Relaxed surfaces of Ca3F2C18 (Cm)

Miller indices refer to the conventional cell with roughly a = 7.4 Å, b = 12.9 Å, c = 5.5 Å, beta = 116.9°. A slab's termination, or an adsorbate's site, needn't be the most stable one. Unless it was free, the lattice is the bulk crystal's, which may come from another functional.

A (001) slab (54 C, 9 Ca and 6 F atoms), relaxed in r2SCAN+rVV10 with the first 23 atoms held:
69
Lattice="7.4257 0 0 -3.7129 6.4415 0 0 0 27.406" pbc="T T F"
C 6.282 0.718 12.41
C 0.097 1.437 12.392
C 3.81 5.005 12.392
C 2.569 5.724 12.41
C 1.333 0.715 12.51
C 5.049 1.429 12.549
C 0.093 2.864 12.501
C 5.045 2.86 12.539
C 1.332 3.581 12.539
C 3.806 3.577 12.501
C 1.336 5.013 12.549
C -2.379 5.726 12.51
C 2.571 1.432 12.646
C 2.572 2.862 12.551
C -1.141 3.58 12.551
C -1.142 5.009 12.646
C 3.816 0.715 12.654
C 0.103 5.726 12.654
Ca 5.477 0 15.014
F -0.97 2.045 14.979
Ca 1.317 2.489 14.958
Ca 5.03 3.953 14.958
F 2.743 4.397 14.979
C 3.74 0.715 7.605
C 2.502 1.43 7.623
C 4.977 1.432 7.621
C 0.026 2.863 7.623
C 2.501 2.861 7.602
C 4.977 2.864 7.601
C -1.212 3.581 7.602
C 1.264 3.578 7.601
C 3.738 3.579 7.623
C -1.211 5.012 7.623
C 1.265 5.009 7.621
C 0.027 5.727 7.605
C 1.268 0.716 7.715
C 6.212 0.718 7.715
C 0.026 1.435 7.716
C 3.739 5.006 7.716
C -2.445 5.725 7.715
C 2.499 5.723 7.715
F 3.747 2.1 10.105
Ca -1.364 2.454 10.107
Ca 2.349 3.988 10.107
F 0.034 4.342 10.105
Ca 2.838 0 10.201
C 1.499 0.718 17.305
C 2.74 1.438 17.305
C -0.972 5.004 17.305
C -2.214 5.723 17.305
C 3.976 0.715 17.375
C 0.264 1.429 17.425
C 0.261 2.859 17.42
C 2.734 2.864 17.402
C 5.209 2.859 17.432
C -0.979 3.578 17.402
C 1.496 3.582 17.432
C 3.974 3.582 17.42
C 3.977 5.012 17.425
C 0.263 5.727 17.375
C 6.453 0.715 17.501
C 5.213 1.431 17.497
C 1.5 5.01 17.497
C 2.74 5.726 17.501
Ca 0.61 0 19.694
Ca 3.842 2.467 19.734
Ca 0.129 3.974 19.734
F 1.558 2.109 20.227
F -2.155 4.332 20.227

A (11-2) slab (72 C, 12 Ca and 8 F atoms), relaxed in r2SCAN+rVV10 with the first 35 atoms held:
92
Lattice="7.4349 0 0 -1.3599 11.6154 0 0 0 25.3323" pbc="T T F"
C 2.422 3.592 10.621
C -0.051 2.2 10.997
C 4.907 2.239 11.08
C 2.424 2.255 11.125
Ca 0.894 7.976 11.13
C 1.193 1.549 11.298
C 6.142 1.543 11.282
F 5.965 7.729 11.267
C 3.667 1.606 11.415
C 1.197 0.241 11.885
C 3.671 0.309 12.028
C 6.149 0.294 11.991
Ca 5.207 5.721 12.175
C 1.075 11.258 12.283
C 6.029 11.261 12.291
C 3.55 11.318 12.414
C 1.078 9.976 12.918
C 3.55 10.018 13.025
C 6.032 10.02 13.015
F 6.148 3.745 13.113
Ca 0.973 3.602 13.217
C -0.165 9.331 13.229
C 2.316 9.328 13.23
C 4.789 9.37 13.326
C 2.316 7.978 13.701
Ca 4.621 2.139 13.834
C -0.162 8.016 13.784
C 4.791 8.033 13.829
F 2.256 1.892 13.971
C 1.073 7.321 13.986
C 3.56 7.327 14.003
C 6.034 7.384 14.119
C 3.563 6.019 14.589
C 1.081 6.071 14.695
C 6.038 6.087 14.732
F 0.936 2.009 7.995
F 4.026 2.042 8.016
Ca 2.459 3.583 8.012
C 3.654 9.513 8.306
C 3.655 8.052 8.36
C 6.137 8.058 8.417
C 6.134 9.514 8.381
C 4.898 10.24 8.366
C 2.423 7.361 8.539
C 4.896 7.362 8.542
C 1.184 8.058 8.452
C 1.18 9.51 8.478
C 2.44 10.224 8.514
Ca 6.21 1.047 8.554
C -0.065 7.368 8.587
C -0.072 10.218 8.552
Ca 2.52 0.528 9.084
C -0.063 6.038 9.109
C 2.426 6.031 9.076
C 4.901 6.033 9.078
C 6.137 5.405 9.42
C 1.18 5.438 9.486
C 3.666 5.425 9.453
C 6.138 4.139 10.096
C 1.174 4.211 10.236
C 3.672 4.223 10.249
C -0.056 3.518 10.448
C 4.908 3.533 10.472
Ca 4.541 9.275 10.68
F 3.089 7.667 11.167
Ca 1.231 0.06 14.599
C 2.311 5.39 14.948
C 4.808 5.42 15
C -0.153 5.47 15.094
C -0.157 4.177 15.735
C 2.308 4.159 15.709
C 4.803 4.156 15.688
C 1.072 3.523 16.043
C 3.552 3.516 16.023
C 6.042 3.522 16.004
Ca 3.446 9.001 16.108
C 6.038 2.153 16.418
C 1.078 2.171 16.538
C 3.553 2.164 16.508
C -0.162 1.464 16.625
C 4.791 1.462 16.565
Ca -0.258 8.463 16.644
C 4.794 0.013 16.659
C 2.317 1.482 16.735
C 2.172 10.917 16.694
C 4.681 10.915 16.683
C 7.269 0.014 16.81
C 2.32 0.025 16.872
C -0.288 10.907 16.904
Ca 3.511 5.944 17.193
F 1.929 7.49 17.16
F 5.029 7.534 17.204

A (111) slab (72 C, 12 Ca and 8 F atoms), relaxed in r2SCAN+rVV10 with the first 36 atoms held:
92
Lattice="7.4349 0 0 2.385 10.0296 0 0 0 27.2581" pbc="T T F"
C 7.382 6.267 11.389
C 2.428 6.214 11.482
C 4.91 6.205 11.486
F 3.837 1.872 11.732
Ca 1.472 2.128 11.852
C 2.431 7.53 12.059
C 7.385 7.535 12.052
C 4.91 7.464 12.178
C 8.623 8.208 12.302
C 6.149 8.133 12.442
C 3.671 8.154 12.407
Ca 5.12 3.487 12.673
F 7.38 3.656 12.727
C 3.678 9.462 13.001
C 8.627 9.452 13.016
C 6.153 9.391 13.13
C 0.051 0.049 13.365
C 2.528 0.004 13.445
C 7.396 10.007 13.485
Ca 8.322 5.577 13.774
C 2.532 1.226 14.182
C 7.486 1.224 14.179
C 5.013 1.171 14.27
C 1.289 1.857 14.52
C 3.77 1.805 14.613
C 6.252 1.795 14.618
F 7.564 7.491 14.864
Ca 5.199 7.748 14.983
C 1.292 3.125 15.184
C 3.773 3.12 15.191
C 6.251 3.054 15.31
C 2.53 3.798 15.434
C 5.012 3.744 15.539
C 7.491 3.723 15.573
Ca 8.847 9.107 15.804
F 3.672 9.275 15.858
Ca 3.693 4.685 7.889
F 2.159 6.268 8.064
F 5.2 6.293 8.071
C 7.315 9.698 8.559
C 3.68 0.394 8.676
C 6.172 0.373 8.74
Ca 7.406 7.218 8.663
C 1.206 0.355 8.936
C 3.68 1.842 8.947
C 2.345 9.668 8.859
C 4.861 9.69 8.855
C 1.201 1.798 9.134
C 6.167 1.8 9.075
C 2.44 2.493 9.282
C 4.925 2.494 9.251
Ca 3.639 7.692 9.328
C 7.396 2.47 9.365
C 4.928 3.767 9.943
C 7.396 3.799 9.913
C 2.433 3.771 9.96
C 1.192 4.411 10.282
C 3.68 4.377 10.35
C 6.16 4.412 10.275
Ca 4.818 0.088 10.907
C 6.148 5.637 11.028
C 8.624 5.651 11.015
C 3.675 5.579 11.136
C 2.533 5.031 16.197
C 5.013 5.004 16.239
C 7.485 4.947 16.335
C 3.776 5.616 16.608
C 6.245 5.556 16.702
C 8.729 5.58 16.669
C 3.772 6.797 17.415
C 6.249 6.781 17.441
C 8.729 6.789 17.432
Ca 1.538 3.096 17.832
C 2.531 7.411 17.774
C 5.011 7.41 17.777
C 7.49 7.407 17.774
C 7.487 8.724 18.334
C 2.532 8.711 18.374
C 5.012 8.714 18.369
C 3.772 9.36 18.613
C 6.253 9.388 18.575
C 8.724 9.404 18.565
C 1.384 0.732 18.936
C 6.333 0.788 18.938
C 3.875 0.757 18.961
C 7.59 1.465 19.016
C 2.627 1.422 19.065
C 5.095 1.484 19.178
F 1.425 4.119 19.936
Ca 6.632 3.38 20.065
Ca 3.346 3.011 20.606
F 5.09 3.964 21.467

A (021) slab (54 C, 9 Ca and 6 F atoms), relaxed in r2SCAN+rVV10 with the first 23 atoms held:
69
Lattice="7.4257 0 0 1.0264 8.0826 0 0 0 25.9584" pbc="T T F"
C 1.123 5.546 11.401
C 6.076 5.458 11.531
C 3.597 5.397 11.606
F 3.769 1.625 11.675
C 7.309 6.109 11.849
Ca 6.057 1.991 11.926
C 2.36 6.05 11.931
C 4.842 5.963 12.046
C 7.309 7.253 12.716
Ca 2.344 3.158 12.811
C 2.36 7.19 12.795
C 4.842 7.103 12.91
F 7.482 3.499 13.095
C 1.123 7.836 13.137
C 3.597 7.679 13.336
C 6.076 7.735 13.257
C 2.572 0.794 14.124
C 5.045 0.799 14.114
C 7.519 0.825 14.086
Ca 6.503 5.108 14.358
C 1.332 1.374 14.549
C 3.806 1.394 14.517
C 6.285 1.366 14.557
F 0.912 5.404 6.047
Ca 2.701 6.431 6.69
F 4.579 5.397 7.475
Ca 6.869 5.996 7.512
C 2.373 0.086 8.116
C 4.84 0 8.241
C 8.361 8.053 8.169
C 1.124 0.698 8.4
C 3.617 0.74 8.369
C 6.097 0.643 8.466
C 3.61 2.061 8.945
C 1.128 2.025 8.988
C 6.088 1.99 9.031
C 4.845 2.643 9.322
C 7.323 2.633 9.347
C 2.37 2.658 9.295
Ca 4.417 6.561 9.482
C 2.365 3.838 10.11
C 7.318 3.858 10.097
C 4.838 3.803 10.155
C 1.129 4.423 10.522
C 3.599 4.343 10.617
C 6.077 4.387 10.576
F 1.294 5.202 14.344
C 3.811 2.553 15.358
Ca 2.244 6.802 15.395
C 1.335 2.453 15.504
C 6.291 2.474 15.474
C 5.059 3.089 15.828
C 2.571 3.074 15.869
C 7.524 3.005 15.96
C 5.058 4.29 16.607
C 2.579 4.247 16.693
C 7.533 4.206 16.749
C 3.82 4.921 16.939
C 6.297 4.888 16.99
C 1.346 4.821 17.114
C 3.842 6.248 17.536
C 6.3 6.269 17.454
Ca 3.041 1.024 17.574
C 1.34 6.191 17.619
C 7.548 6.927 17.666
C 5.079 6.955 17.674
C 2.597 6.912 17.827
Ca 0.202 0.307 19.107
F 1.745 1.794 19.128

A (001) slab (54 C, 9 Ca and 6 F atoms), relaxed in r2SCAN+rVV10 with the first 23 atoms held:
69
Lattice="7.4257 0 0 -3.7129 6.4415 0 0 0 27.3627" pbc="T T F"
Ca 5.477 0 12.447
F -0.97 2.045 12.413
Ca 1.317 2.489 12.392
Ca 5.03 3.953 12.392
F 2.743 4.397 12.413
C 1.543 0.718 14.726
C 2.783 1.437 14.708
C -0.929 5.005 14.708
C -2.17 5.724 14.726
C 4.02 0.715 14.826
C 2.78 2.864 14.818
C -0.933 3.577 14.818
C 0.307 5.726 14.826
C 0.31 1.429 14.865
C 0.305 2.86 14.855
C 5.259 2.862 14.867
C 1.546 3.58 14.867
C 4.018 3.581 14.855
C 4.023 5.013 14.865
C 6.502 0.715 14.97
C 5.257 1.432 14.962
C 1.545 5.009 14.962
C 2.789 5.726 14.97
F 3.865 2.093 7.187
F 0.152 4.348 7.187
Ca -1.261 2.475 7.619
Ca 2.452 3.966 7.619
Ca 2.895 0 7.794
C 6.34 0.716 9.882
C 0.155 1.436 9.878
C 0.147 2.862 9.943
C 3.86 3.579 9.943
C 3.868 5.006 9.878
C 2.628 5.726 9.882
C 1.384 0.715 10.022
C 5.108 1.431 9.977
C 2.627 2.861 9.98
C 5.101 2.86 9.964
C -1.086 3.581 9.98
C 1.388 3.582 9.964
C 1.395 5.011 9.977
C -2.329 5.726 10.022
C 3.872 0.718 10.111
C 2.628 1.433 10.105
C -1.085 5.009 10.105
C 0.159 5.723 10.111
Ca 0.725 0 17.24
F 1.701 2.079 17.286
Ca 3.979 2.483 17.257
Ca 0.266 3.959 17.257
F -2.012 4.362 17.286
C 4.119 0.719 19.674
C 6.601 0.717 19.669
C 5.358 1.435 19.67
C 1.646 5.006 19.67
C 0.406 5.723 19.674
C 2.888 5.725 19.669
C 1.648 0.715 19.79
C 0.41 1.43 19.762
C 2.886 1.432 19.772
C 0.408 2.862 19.78
C 2.884 2.863 19.784
C 5.359 2.863 19.761
C -0.829 3.578 19.784
C 1.646 3.579 19.761
C 4.121 3.58 19.78
C -0.827 5.009 19.772
C 4.123 5.011 19.762
C -2.065 5.726 19.79
